Relaxed point defects in HgSe31Mg30Zn (Cm)

Each is one defect in a periodic cell, named by the atoms that it adds and removes. Nearby atoms may have rearranged, and its site needn't be the most stable one. Unless it was free, the lattice is the bulk crystal's, which may come from another functional.

Hg in place of one Mg atom (Hg2Mg29Se31Zn, charge -1, atomic moments summing to 0.7 μB), relaxed in r2SCAN+rVV10:
63
Lattice="0.0015 0 -10.8897 -7.7106 -7.7074 0.0011 -7.7106 7.7074 0.0011" pbc="T T T"
Se -11.646 0 -10.885
Hg -0.051 0.001 -9.418
Mg -7.76 -3.881 -8.173
Mg -3.89 -3.865 -8.18
Se -2.02 -1.981 -8.2
Se -13.464 -1.942 -8.212
Se -9.686 -1.882 -8.211
Se -5.839 -1.921 -8.211
Zn -11.686 -0.001 -8.153
Mg -7.756 0 -8.181
Mg -3.862 0.001 -8.172
Se -13.463 1.942 -8.213
Se -9.685 1.883 -8.211
Se -5.838 1.921 -8.21
Se -2.02 1.982 -8.2
Mg -7.76 3.882 -8.173
Mg -3.89 3.866 -8.179
Mg -5.902 -5.876 -5.47
Se -3.888 -3.853 -5.469
Se -7.742 -3.838 -5.474
Mg -9.687 -1.935 -5.476
Mg -5.805 -1.939 -5.471
Mg -1.87 -1.835 -5.475
Se -11.578 0 -5.495
Se -7.743 0 -5.47
Se -3.908 0 -5.471
Se -0.035 0 -5.459
Mg -1.87 1.836 -5.475
Mg -9.687 1.936 -5.476
Mg -5.805 1.94 -5.471
Se -7.742 3.838 -5.473
Se -3.888 3.854 -5.469
Mg -5.901 5.876 -5.47
Mg -7.736 -3.891 -2.766
Mg -3.878 -3.85 -2.761
Mg -11.628 0 -2.762
Mg -7.743 0 -2.759
Mg -3.852 0 -2.766
Mg -7.735 3.891 -2.766
Mg -3.878 3.851 -2.761
Se -5.743 -5.718 -2.731
Se -2.006 -1.975 -2.72
Se -9.653 -1.915 -2.728
Se -5.828 -1.913 -2.727
Se -9.653 1.915 -2.728
Se -5.827 1.914 -2.727
Se -2.005 1.975 -2.72
Se -5.742 5.719 -2.732
Hg -0.004 0 -1.547
Mg -5.718 -5.696 -0.035
Se -7.741 -3.914 -0.018
Se -3.888 -3.852 -0.028
Mg -2.051 -2.014 -0.013
Mg -9.676 -1.92 -0.019
Mg -5.819 -1.927 -0.022
Se -7.742 0 -0.027
Se -3.836 0 -0.023
Mg -9.676 1.921 -0.019
Mg -5.819 1.928 -0.022
Mg -2.051 2.015 -0.013
Se -7.741 3.915 -0.018
Se -3.888 3.853 -0.028
Mg -5.718 5.697 -0.035

Hg in place of one Zn atom (Hg2Mg30Se31, charge -2), relaxed in r2SCAN+rVV10:
63
Lattice="0.0015 0 -10.8897 -7.7106 -7.7074 0.0011 -7.7106 7.7074 0.0011" pbc="T T T"
Mg -5.701 -5.692 -10.882
Mg -2.029 -2.002 -10.879
Mg -9.685 -1.908 -10.87
Mg -5.827 -1.926 -10.886
Mg -9.685 1.907 -10.87
Mg -5.826 1.925 -10.885
Mg -2.03 2.002 -10.878
Mg -5.702 5.692 -10.88
Hg -15.416 0.001 -9.842
Se -5.917 -5.578 -8.239
Mg -7.752 -3.884 -8.181
Mg -3.894 -3.865 -8.195
Se -9.507 -2.078 -8.191
Se -5.797 -1.871 -8.194
Se -2.045 -1.943 -8.221
Hg -11.613 -0.004 -8.172
Mg -7.78 -0.001 -8.178
Mg -3.859 -0.001 -8.178
Se -5.796 1.867 -8.193
Se -2.044 1.943 -8.22
Se -9.509 2.074 -8.19
Mg -7.755 3.879 -8.181
Mg -3.894 3.863 -8.193
Se -5.918 5.575 -8.237
Mg -13.523 -1.867 -5.573
Se -0.028 -0.001 -5.56
Mg -13.522 1.864 -5.576
Mg -9.683 -1.921 -5.493
Mg -5.815 -1.932 -5.486
Mg -1.911 -1.899 -5.544
Mg -9.683 1.92 -5.493
Mg -5.815 1.93 -5.486
Mg -1.912 1.898 -5.543
Se -7.731 -3.864 -5.412
Se -3.885 -3.843 -5.433
Se -7.733 -0.001 -5.445
Se -3.874 -0.002 -5.436
Se -3.885 3.842 -5.432
Se -7.731 3.861 -5.41
Se -11.58 -0.001 -5.235
Mg -0.014 0 -3.016
Mg -3.89 -3.864 -2.767
Mg -7.762 -0.001 -2.75
Mg -3.891 3.864 -2.766
Se -5.885 -5.784 -2.69
Mg -7.745 -3.858 -2.746
Se -9.642 -1.966 -2.726
Se -5.803 -1.915 -2.733
Se -1.93 -1.872 -2.688
Mg -11.608 -0.001 -2.735
Mg -3.883 -0.001 -2.747
Se -5.803 1.913 -2.733
Se -1.93 1.872 -2.688
Se -9.643 1.965 -2.726
Mg -7.745 3.857 -2.746
Se -5.885 5.783 -2.689
Se -11.64 -0.001 -0.224
Se -7.741 -3.896 -0.071
Se -3.884 -3.838 -0.083
Se -3.884 3.838 -0.083
Se -7.741 3.894 -0.073
Se -7.743 0 -0.037
Se -3.857 -0.001 -0.047

Hg in place of one Se atom (Hg2Mg30Se30Zn, charge +2), relaxed in r2SCAN+rVV10:
63
Lattice="0.0015 0 -10.8897 -7.7106 -7.7074 0.0011 -7.7106 7.7074 0.0011" pbc="T T T"
Se -7.74 -3.942 -10.856
Se -11.634 -0.015 -10.855
Se -3.789 0.016 -10.853
Se -3.803 3.787 -10.855
Hg -15.312 -0.102 -10.119
Se -13.564 -1.827 -8.254
Se -5.817 -5.74 -8.234
Mg -3.882 -3.855 -8.192
Mg -7.633 -3.721 -8.165
Se -9.679 -1.991 -8.193
Se -5.833 -1.901 -8.187
Se -1.994 -1.909 -8.235
Mg -4.012 -0.11 -8.172
Zn -11.698 0.03 -8.162
Mg -7.766 0.017 -8.18
Se -9.696 1.885 -8.203
Se -5.735 1.952 -8.195
Mg -7.758 3.896 -8.183
Mg -4.045 4.042 -8.17
Hg -1.38 1.341 -8.023
Se -0.074 0.055 -5.558
Mg -5.815 -5.8 -5.517
Se -7.764 -3.879 -5.47
Se -3.892 -3.84 -5.456
Mg -9.668 -1.907 -5.469
Mg -1.932 -1.912 -5.514
Se -11.608 -0.007 -5.514
Se -7.733 0.004 -5.466
Se -3.843 0.042 -5.488
Mg -9.674 1.934 -5.48
Mg -5.819 1.931 -5.467
Se -3.859 3.835 -5.494
Se -7.725 3.875 -5.477
Mg -5.855 5.836 -5.538
Mg -5.811 -1.917 -5.448
Mg -1.972 1.958 -5.197
Mg -0.012 -0.004 -2.974
Mg -3.872 -3.855 -2.775
Mg -7.743 0.008 -2.752
Mg -7.74 3.847 -2.756
Mg -3.881 3.858 -2.752
Se -5.847 -5.821 -2.695
Mg -7.722 -3.843 -2.722
Se -9.675 -1.943 -2.724
Se -5.804 -1.922 -2.724
Se -1.91 -1.878 -2.701
Mg -11.586 0.008 -2.743
Mg -3.888 -0.008 -2.73
Se -9.668 1.925 -2.74
Se -5.783 1.936 -2.728
Se -5.822 5.806 -2.709
Se -1.913 1.89 -2.641
Se -3.877 -3.846 -0.065
Mg -1.984 1.965 -0.066
Mg -2.051 -2.051 -0.03
Mg -9.643 -1.915 -0.006
Mg -5.807 -1.924 -0.013
Se -7.722 -0.01 -0.021
Mg -9.652 1.909 -0.019
Mg -5.809 1.905 -0.016
Mg -13.379 2.04 -0.027
Se -7.709 3.898 -0.019
Mg -5.614 5.595 -0.049

Hg in place of one Se atom (Hg2Mg30Se30Zn, charge -2), relaxed in r2SCAN+rVV10:
63
Lattice="0.0015 0 -10.8897 -7.7106 -7.7074 0.0011 -7.7106 7.7074 0.0011" pbc="T T T"
Mg -2.042 -2.032 -10.882
Mg -9.644 -1.948 -10.853
Mg -13.553 -1.81 -10.859
Mg -9.636 1.898 -10.879
Mg -5.818 1.912 -10.868
Se -3.888 3.842 -10.87
Hg -7.842 -7.563 -10.254
Hg -9.396 -5.946 -8.276
Se -5.846 -5.818 -8.217
Se -2.028 -1.991 -8.228
Se -9.664 -1.942 -8.152
Se -5.806 -1.911 -8.172
Mg -7.746 -0.002 -8.163
Mg -3.862 -0.026 -8.214
Zn -11.673 0.077 -8.194
Se -5.776 1.9 -8.161
Se -9.541 1.957 -8.183
Mg -11.596 3.771 -8.194
Mg -7.708 3.924 -8.187
Se -5.772 5.714 -8.181
Mg -7.675 -3.782 -8.099
Mg -3.903 3.87 -8.093
Mg -9.64 -5.724 -5.528
Se -3.868 -3.861 -5.453
Mg -13.538 -1.851 -5.541
Mg -1.918 -1.89 -5.547
Se -0.051 0.005 -5.487
Mg -13.548 1.864 -5.531
Mg -9.657 1.926 -5.489
Mg -5.797 1.933 -5.458
Mg -9.663 -1.92 -5.448
Mg -5.78 -1.915 -5.449
Se -11.56 0.01 -5.394
Se -7.719 0.005 -5.437
Se -3.872 -0.003 -5.444
Se -7.725 3.862 -5.435
Se -3.883 3.866 -5.389
Se -7.682 -3.82 -5.341
Mg -7.689 7.675 -2.882
Se -5.773 -1.928 -2.752
Mg -3.875 -0.027 -2.757
Mg -11.578 3.826 -2.767
Mg -7.695 -3.859 -2.704
Se -9.633 -1.955 -2.706
Se -1.918 -1.913 -2.685
Mg -11.564 -0.018 -2.741
Mg -7.726 -0.014 -2.728
Se -13.519 1.891 -2.707
Se -9.622 1.941 -2.736
Se -5.789 1.914 -2.722
Se -1.926 1.871 -2.713
Mg -7.712 3.858 -2.741
Mg -3.872 3.856 -2.705
Se -5.81 5.763 -2.719
Se -7.705 -3.877 -0.058
Se -3.968 -0.08 -0.073
Se -11.524 -0.018 -0.083
Mg -2.117 1.945 -0.11
Se -11.595 3.814 -0.061
Mg -5.844 -1.964 -0.032
Se -7.725 -0.012 -0.014
Mg -13.387 1.914 -0.016
Se -7.727 3.86 -0.045

Hg in place of one Se atom (Hg2Mg30Se30Zn, charge -4), loosely relaxed in r2SCAN+rVV10:
63
Lattice="0.0015 0 -10.8897 -7.7106 -7.7074 0.0011 -7.7106 7.7074 0.0011" pbc="T T T"
Mg -9.692 1.904 -10.866
Mg -5.779 1.906 -10.852
Mg -6.006 5.911 -10.866
Mg -9.649 5.68 -10.636
Hg -0.292 0.063 -10.507
Hg -9.317 -6.078 -8.432
Se -5.941 -5.828 -8.196
Mg -7.753 -3.772 -8.236
Se -9.687 -1.894 -8.182
Se -5.831 -1.901 -8.175
Mg -3.746 -0.104 -8.166
Mg -7.731 -0.006 -8.173
Zn -11.741 0.053 -8.23
Se -9.535 1.905 -8.163
Mg -7.726 3.884 -8.157
Se -5.785 5.656 -8.188
Mg -11.545 -3.87 -8.142
Se -5.715 1.858 -8.135
Mg -11.687 3.663 -8.133
Se -9.87 5.493 -8
Mg -1.921 1.902 -5.671
Mg -5.852 5.847 -5.55
Mg -5.878 -5.844 -5.514
Mg -9.688 -1.908 -5.484
Mg -5.776 -1.924 -5.474
Mg -9.683 1.926 -5.484
Se -3.921 -3.902 -5.389
Se -7.726 -3.801 -5.427
Se -11.58 0.006 -5.398
Se -7.727 0.002 -5.434
Se -3.876 -0.019 -5.393
Mg -5.776 1.917 -5.444
Se -7.711 3.816 -5.399
Se -3.877 3.86 -5.436
Mg -9.631 5.78 -5.41
Se -0.043 -0.024 -5.293
Se -9.655 -5.737 -2.797
Se -5.763 -5.697 -2.796
Mg -7.682 -3.794 -2.793
Se -9.646 -1.903 -2.754
Se -5.761 -1.861 -2.781
Mg -11.573 -3.841 -2.73
Mg -3.859 -3.839 -2.706
Mg -11.606 0.018 -2.75
Mg -7.721 0.017 -2.724
Mg -3.813 0.001 -2.708
Se -9.629 1.946 -2.735
Se -5.776 1.918 -2.729
Mg -7.711 3.863 -2.701
Se -5.78 5.726 -2.734
Se -9.637 5.771 -2.657
Mg -15.337 0.044 -2.543
Mg -9.553 -5.492 -0.213
Se -7.651 -3.594 -0.16
Mg -5.979 -5.788 -0.078
Se -11.619 0.02 -0.103
Se -3.894 -3.885 -0.009
Se -11.566 -3.829 -0.005
Mg -9.701 -1.832 -0.001
Mg -5.768 -1.831 -0.047
Se -7.761 0.045 -0.022
Se -3.949 0.004 -0.044
Se -7.686 3.744 -0.017

Hg in place of one Se atom (Hg2Mg30Se30Zn, charge +1, atomic moments summing to 0.4 μB), relaxed in r2SCAN+rVV10:
63
Lattice="0.0015 0 -10.8897 -7.7106 -7.7074 0.0011 -7.7106 7.7074 0.0011" pbc="T T T"
Se -11.55 -0.006 -10.867
Se -3.832 3.82 -10.854
Se -3.834 0.014 -10.846
Hg -15.347 0.016 -10.21
Se -5.801 -5.738 -8.25
Mg -3.876 -3.855 -8.189
Mg -7.638 -3.751 -8.18
Se -9.668 -2.006 -8.191
Se -5.836 -1.908 -8.183
Se -2.011 -1.91 -8.22
Se -13.532 -1.845 -8.215
Zn -11.722 0.046 -8.182
Mg -7.769 0.007 -8.174
Se -9.684 1.885 -8.195
Se -5.759 1.948 -8.172
Mg -7.753 3.921 -8.174
Mg -4.019 -0.094 -8.125
Hg -1.514 1.393 -8.128
Mg -4.023 4.006 -8.144
Mg -5.822 -5.82 -5.531
Se -7.748 -3.878 -5.473
Se -3.889 -3.852 -5.451
Mg -9.667 -1.926 -5.474
Mg -1.929 -1.902 -5.51
Se -11.588 -0.007 -5.513
Se -7.736 -0.004 -5.459
Se -0.051 0.024 -5.538
Mg -9.671 1.928 -5.477
Se -3.874 3.837 -5.462
Se -7.737 3.864 -5.463
Mg -5.845 5.827 -5.525
Mg -5.819 -1.935 -5.437
Se -3.893 -0.006 -5.431
Mg -5.821 1.929 -5.449
Mg -1.983 1.918 -5.335
Mg -7.702 7.692 -2.951
Mg -3.865 -3.855 -2.771
Se -5.823 -5.821 -2.714
Mg -7.719 -3.859 -2.735
Se -9.66 -1.947 -2.731
Se -5.806 -1.935 -2.718
Se -1.909 -1.881 -2.685
Mg -11.576 -0.003 -2.748
Mg -7.739 0.002 -2.744
Mg -3.892 -0.013 -2.712
Se -9.659 1.927 -2.739
Se -5.794 1.932 -2.714
Se -1.915 1.886 -2.684
Mg -7.733 3.857 -2.739
Mg -3.877 3.853 -2.739
Se -5.801 5.793 -2.72
Se -3.866 -3.845 -0.063
Mg -1.987 1.972 -0.078
Se -7.711 -3.92 0
Mg -13.399 -1.988 -0.025
Mg -2.037 -2.024 -0.006
Mg -9.626 -1.923 -0.006
Mg -5.804 -1.925 -0.014
Se -7.708 -0.01 -0.012
Mg -9.628 1.914 -0.013
Mg -5.808 1.918 0.002
Mg -13.351 2.004 -0.049
Se -7.716 3.887 -0.006

Hg in place of one Se atom (Hg2Mg30Se30Zn, charge -1, atomic moments summing to 0.4 μB), loosely relaxed in r2SCAN+rVV10:
63
Lattice="0.0015 0 -10.8897 -7.7106 -7.7074 0.0011 -7.7106 7.7074 0.0011" pbc="T T T"
Mg -9.621 -1.961 -10.873
Mg -2.044 -2.007 -10.872
Mg -13.539 -1.805 -10.859
Mg -5.809 1.922 -10.873
Se -3.876 3.847 -10.85
Hg -7.798 -7.516 -10.178
Hg -1.762 1.747 -8.269
Se -2.003 -1.995 -8.226
Se -13.44 -1.95 -8.17
Se -9.685 -1.929 -8.17
Se -5.823 -1.934 -8.18
Zn -11.689 0.014 -8.2
Mg -7.749 -0.009 -8.165
Mg -3.908 -0.043 -8.169
Se -13.44 1.873 -8.234
Se -9.623 1.884 -8.184
Se -5.818 1.921 -8.169
Mg -11.571 3.806 -8.196
Mg -7.729 3.915 -8.176
Mg -7.681 -3.83 -8.148
Mg -3.905 3.858 -8.085
Mg -5.834 -5.832 -5.539
Mg -13.554 -1.862 -5.521
Mg -9.657 -1.935 -5.463
Mg -1.918 -1.881 -5.537
Se -11.568 -0.004 -5.463
Se -0.051 0.027 -5.525
Mg -9.66 1.924 -5.479
Mg -5.805 1.926 -5.454
Mg -1.975 1.959 -5.511
Se -3.865 -3.863 -5.446
Se -7.697 -3.841 -5.387
Mg -5.8 -1.933 -5.445
Se -7.733 0 -5.441
Se -3.896 -0.024 -5.413
Se -7.733 3.86 -5.44
Se -3.892 3.869 -5.377
Mg -7.692 7.687 -2.926
Mg -11.57 3.837 -2.761
Mg -7.696 -3.86 -2.725
Se -9.651 -1.939 -2.725
Se -5.785 -1.936 -2.749
Se -1.907 -1.9 -2.671
Mg -11.56 -0.014 -2.745
Mg -7.725 -0.013 -2.733
Mg -3.888 -0.018 -2.736
Se -13.508 1.878 -2.721
Se -9.636 1.925 -2.738
Se -5.808 1.934 -2.723
Se -1.912 1.882 -2.724
Mg -7.722 3.865 -2.729
Mg -3.873 3.85 -2.695
Se -5.793 5.786 -2.714
Se -7.681 -3.886 -0.061
Se -3.95 -0.057 -0.052
Mg -2.079 1.964 -0.122
Se -11.575 3.828 -0.062
Mg -5.824 -1.951 -0.037
Se -11.494 -0.023 -0.014
Se -7.722 -0.007 -0.014
Mg -13.357 1.923 -0.04
Mg -9.62 1.916 0.001
Se -7.72 3.882 -0.012

Zn in place of one Mg atom (HgMg29Se31Zn2, charge -2), loosely relaxed in r2SCAN+rVV10:
63
Lattice="0.0015 0 -10.8897 -7.7106 -7.7074 0.0011 -7.7106 7.7074 0.0011" pbc="T T T"
Mg -2.08 -2.013 -10.851
Se -3.891 0 -10.882
Mg -2.081 2.015 -10.851
Hg -0.251 0.002 -9.651
Mg -7.756 -3.919 -8.186
Mg -3.939 -3.907 -8.178
Se -13.499 -1.896 -8.227
Se -9.685 -1.883 -8.219
Se -5.862 -1.918 -8.194
Zn -11.675 0 -8.214
Mg -7.766 0.001 -8.196
Mg -3.844 0.001 -8.153
Se -13.499 1.896 -8.227
Se -9.684 1.885 -8.219
Se -5.862 1.918 -8.194
Mg -7.756 3.92 -8.186
Mg -3.938 3.907 -8.179
Se -2.085 -2.036 -8.139
Se -2.085 2.038 -8.138
Mg -5.886 -5.872 -5.526
Se -7.744 -3.838 -5.481
Se -3.871 -3.839 -5.477
Mg -9.685 -1.941 -5.492
Mg -5.797 -1.949 -5.466
Mg -1.879 -1.849 -5.452
Se -11.564 0 -5.518
Se -7.734 0.001 -5.482
Mg -1.88 1.85 -5.452
Mg -9.685 1.941 -5.493
Mg -5.797 1.949 -5.466
Se -7.744 3.838 -5.481
Se -3.871 3.839 -5.476
Mg -5.886 5.872 -5.527
Se -3.901 0 -5.448
Se -0.024 0.001 -5.137
Se -5.648 -5.647 -2.84
Mg -7.707 -3.905 -2.766
Mg -3.809 -3.801 -2.76
Se -13.358 -2.061 -2.841
Mg -11.591 0 -2.804
Mg -7.713 0 -2.765
Mg -3.808 3.801 -2.76
Mg -7.707 3.905 -2.767
Se -9.611 -1.917 -2.746
Se -5.809 -1.902 -2.727
Se -1.951 -1.938 -2.655
Mg -3.815 0 -2.73
Se -9.611 1.917 -2.745
Se -5.809 1.902 -2.727
Se -1.951 1.938 -2.655
Zn -15.082 -0.001 -2.012
Mg -13.549 -1.837 -0.17
Mg -13.546 1.84 -0.167
Se -11.594 0 -0.056
Se -7.743 -3.921 -0.023
Se -3.939 -3.892 -0.012
Mg -9.684 -1.935 -0.032
Mg -5.83 -1.942 -0.01
Se -7.748 0 -0.035
Mg -9.684 1.936 -0.032
Mg -5.83 1.942 -0.01
Se -7.743 3.922 -0.023
Se -3.94 3.894 -0.013

Zn in place of one Hg atom (Mg30Se31Zn2, charge +2), relaxed in r2SCAN+rVV10:
63
Lattice="0.0015 0 -10.8897 -7.7106 -7.7074 0.0011 -7.7106 7.7074 0.0011" pbc="T T T"
Se -13.566 -1.807 -8.281
Se -1.864 -1.845 -8.28
Se -13.556 1.818 -8.277
Se -1.855 1.839 -8.283
Mg -3.878 -3.86 -8.203
Mg -7.729 -3.849 -8.211
Se -9.698 -1.919 -8.23
Se -5.792 -1.943 -8.228
Zn -11.578 0.003 -8.202
Mg -7.741 0.001 -8.207
Mg -3.879 0 -8.211
Se -9.694 1.919 -8.23
Se -5.789 1.947 -8.227
Mg -7.73 3.851 -8.211
Mg -3.881 3.865 -8.204
Zn -0.009 0.005 -7.981
Mg -5.801 -5.781 -5.513
Se -7.733 -3.874 -5.5
Se -3.881 -3.854 -5.505
Mg -9.66 -1.916 -5.498
Mg -5.815 -1.918 -5.494
Mg -1.958 -1.93 -5.504
Se -11.61 0 -5.531
Se -7.735 0.001 -5.498
Se -3.859 0.001 -5.498
Se -0.032 0.001 -5.527
Mg -9.66 1.917 -5.499
Mg -5.815 1.919 -5.494
Mg -1.958 1.931 -5.504
Se -7.733 3.876 -5.5
Se -3.881 3.855 -5.509
Mg -5.803 5.783 -5.513
Mg -0.021 0.001 -2.99
Mg -7.735 -3.847 -2.777
Mg -3.876 -3.849 -2.788
Se -9.676 -1.937 -2.757
Se -5.797 -1.938 -2.757
Mg -11.583 0 -2.776
Mg -7.738 0.001 -2.783
Mg -3.885 0 -2.779
Se -9.677 1.937 -2.758
Se -5.797 1.939 -2.757
Mg -7.736 3.848 -2.777
Mg -3.877 3.851 -2.789
Se -5.849 -5.828 -2.705
Se -1.903 -1.882 -2.708
Se -1.906 1.885 -2.71
Se -5.848 5.828 -2.707
Mg -5.665 -5.65 -0.038
Se -7.73 -3.941 -0.042
Se -3.877 -3.851 -0.043
Mg -2.083 -2.059 -0.041
Mg -9.653 -1.913 -0.043
Mg -5.818 -1.917 -0.047
Se -11.669 0.001 -0.014
Se -7.732 0 -0.048
Se -3.791 0 -0.048
Mg -9.654 1.913 -0.044
Mg -5.819 1.918 -0.047
Mg -2.083 2.06 -0.043
Se -7.73 3.941 -0.042
Se -3.878 3.853 -0.041
Mg -5.667 5.652 -0.04

Zn in place of one Hg atom (Mg30Se31Zn2, charge +1, atomic moments summing to 0.2 μB), relaxed in r2SCAN+rVV10:
63
Lattice="0.0015 0 -10.8897 -7.7106 -7.7074 0.0011 -7.7106 7.7074 0.0011" pbc="T T T"
Se -1.891 -1.87 -8.251
Se -1.887 1.868 -8.251
Mg -7.734 -3.854 -8.214
Mg -3.874 -3.858 -8.21
Se -9.693 -1.91 -8.225
Se -5.798 -1.938 -8.223
Se -13.542 -1.845 -8.247
Zn -11.605 0.004 -8.226
Mg -7.742 0.001 -8.21
Mg -3.873 0 -8.215
Se -13.539 1.851 -8.246
Se -9.69 1.913 -8.225
Se -5.796 1.94 -8.223
Mg -7.733 3.857 -8.214
Mg -3.876 3.862 -8.21
Zn -0.003 0.004 -8.117
Mg -5.804 -5.787 -5.509
Se -7.733 -3.864 -5.499
Se -3.877 -3.853 -5.501
Mg -9.662 -1.918 -5.499
Mg -5.811 -1.922 -5.495
Mg -1.95 -1.923 -5.502
Se -11.599 0.001 -5.536
Se -7.732 0.001 -5.495
Se -3.868 0.001 -5.496
Se -0.03 0.001 -5.526
Mg -9.662 1.919 -5.5
Mg -5.811 1.923 -5.495
Mg -1.95 1.924 -5.502
Se -7.732 3.866 -5.499
Se -3.877 3.854 -5.503
Mg -5.805 5.789 -5.51
Mg -0.021 0.001 -2.854
Mg -7.735 -3.853 -2.775
Mg -3.876 -3.851 -2.777
Se -9.669 -1.932 -2.763
Se -5.802 -1.933 -2.762
Mg -11.59 0.001 -2.779
Mg -7.737 0.001 -2.777
Mg -3.881 0.001 -2.775
Se -9.669 1.933 -2.763
Se -5.801 1.934 -2.762
Mg -7.735 3.854 -2.775
Mg -3.876 3.852 -2.778
Se -5.825 -5.804 -2.735
Se -1.926 -1.902 -2.736
Se -1.927 1.904 -2.736
Se -5.824 5.805 -2.736
Mg -5.752 -5.735 -0.038
Se -7.73 -3.905 -0.045
Se -3.877 -3.853 -0.044
Mg -2.002 -1.978 -0.043
Mg -9.66 -1.918 -0.042
Mg -5.81 -1.925 -0.046
Se -11.632 0.001 -0.026
Se -7.729 0.001 -0.048
Se -3.828 0.001 -0.048
Mg -9.66 1.92 -0.042
Mg -5.81 1.926 -0.046
Mg -2.002 1.979 -0.044
Se -7.73 3.906 -0.045
Se -3.877 3.854 -0.043
Mg -5.752 5.736 -0.038

Zn in place of one Se atom (HgMg30Se30Zn2, charge +2), relaxed in r2SCAN+rVV10:
63
Lattice="0.0015 0 -10.8897 -7.7106 -7.7074 0.0011 -7.7106 7.7074 0.0011" pbc="T T T"
Se -7.741 -3.927 -10.863
Se -11.644 -0.001 -10.857
Se -3.808 0.021 -10.856
Se -3.821 3.803 -10.859
Mg -1.986 1.967 -10.842
Hg -15.358 -0.048 -10.127
Se -13.573 -1.819 -8.251
Se -5.84 -5.746 -8.235
Mg -7.673 -3.754 -8.168
Mg -3.893 -3.837 -8.196
Se -9.684 -1.99 -8.195
Se -5.838 -1.9 -8.182
Se -1.98 -1.877 -8.231
Mg -3.985 -0.076 -8.178
Mg -7.775 0.017 -8.181
Zn -11.724 0.057 -8.172
Se -9.704 1.904 -8.205
Se -5.745 1.961 -8.198
Mg -7.759 3.903 -8.188
Mg -4.053 4.052 -8.172
Zn -1.097 1.032 -7.894
Se -0.102 0.08 -5.607
Mg -5.817 -5.778 -5.511
Se -7.776 -3.873 -5.47
Se -3.903 -3.833 -5.464
Mg -9.677 -1.896 -5.476
Mg -5.824 -1.904 -5.454
Mg -1.957 -1.914 -5.509
Se -11.624 0.004 -5.526
Se -7.744 0.015 -5.467
Se -3.847 0.055 -5.492
Mg -9.681 1.941 -5.483
Mg -5.83 1.939 -5.472
Se -7.736 3.891 -5.48
Se -3.877 3.853 -5.49
Mg -5.853 5.834 -5.545
Mg -1.996 1.985 -5.207
Mg -0.037 0.019 -2.975
Mg -3.883 -3.843 -2.777
Mg -7.754 0.016 -2.753
Mg -7.749 3.857 -2.758
Se -5.855 -5.813 -2.709
Mg -7.74 -3.836 -2.721
Se -9.689 -1.931 -2.728
Se -5.812 -1.914 -2.727
Se -1.92 -1.867 -2.713
Mg -11.595 0.016 -2.748
Mg -3.895 0.01 -2.727
Se -9.682 1.937 -2.744
Se -5.796 1.947 -2.732
Mg -3.889 3.865 -2.745
Se -5.842 5.828 -2.721
Se -1.923 1.898 -2.616
Se -3.885 -3.838 -0.061
Mg -5.679 -5.656 -0.039
Mg -2.063 -2.037 -0.036
Mg -9.655 -1.909 -0.006
Mg -5.818 -1.914 -0.004
Se -7.734 0 -0.021
Mg -9.66 1.92 -0.022
Mg -5.818 1.917 -0.018
Se -7.722 3.911 -0.024
Mg -5.642 5.624 -0.045

Zn in place of one Se atom (HgMg30Se30Zn2, charge +4), loosely relaxed in r2SCAN+rVV10:
63
Lattice="0.0015 0 -10.8897 -7.7106 -7.7074 0.0011 -7.7106 7.7074 0.0011" pbc="T T T"
Se -7.828 -3.953 -10.861
Se -7.744 0.019 -10.88
Se -3.93 -3.807 -10.829
Se -11.685 0.041 -10.78
Se -3.758 0.104 -10.837
Se -3.891 3.872 -10.819
Hg -0.063 0.036 -10.648
Se -6.194 -5.856 -8.252
Se -1.815 -1.573 -8.253
Mg -7.658 -3.679 -8.176
Se -9.692 -1.98 -8.196
Se -5.795 -1.937 -8.202
Se -13.55 -1.834 -8.233
Zn -11.505 -0.062 -8.179
Mg -4.048 -0.086 -8.175
Mg -7.771 0.042 -8.167
Se -9.74 1.964 -8.203
Se -5.753 1.966 -8.194
Mg -7.763 3.878 -8.189
Mg -3.962 -3.917 -8.148
Mg -4.068 4.035 -8.132
Zn -7.542 7.54 -7.761
Se -11.653 0.037 -5.589
Se -7.805 -3.869 -5.504
Se -3.926 -3.816 -5.506
Se -7.757 0.023 -5.475
Se -3.846 0.077 -5.528
Mg -9.683 1.953 -5.461
Mg -5.855 1.954 -5.455
Se -7.765 3.922 -5.495
Se -3.874 3.852 -5.507
Mg -5.84 -5.75 -5.448
Mg -9.691 -1.876 -5.45
Mg -5.846 -1.883 -5.448
Mg -1.995 -1.903 -5.44
Se -0.096 0.056 -5.41
Mg -5.814 5.794 -5.425
Mg -1.99 1.972 -5.253
Mg -7.758 -3.804 -2.753
Mg -3.903 -3.837 -2.754
Mg -11.599 0.041 -2.757
Mg -3.92 0.03 -2.753
Mg -0.027 0.002 -2.809
Mg -7.768 3.87 -2.757
Mg -3.92 3.892 -2.757
Se -5.847 -5.782 -2.684
Se -13.54 -1.87 -2.693
Se -9.715 -1.902 -2.723
Se -5.819 -1.907 -2.714
Se -1.968 -1.874 -2.684
Mg -7.769 0.036 -2.743
Se -1.943 1.927 -2.723
Se -9.709 1.958 -2.729
Se -5.814 1.965 -2.725
Mg -2.137 2.127 -0.258
Mg -5.678 5.666 -0.054
Mg -5.698 -5.621 -0.039
Mg -2.114 -2.041 -0.043
Mg -9.684 -1.866 -0.026
Mg -5.851 -1.875 -0.024
Mg -9.673 1.944 -0.027
Mg -5.86 1.954 -0.021
Se -7.758 3.961 -0.004
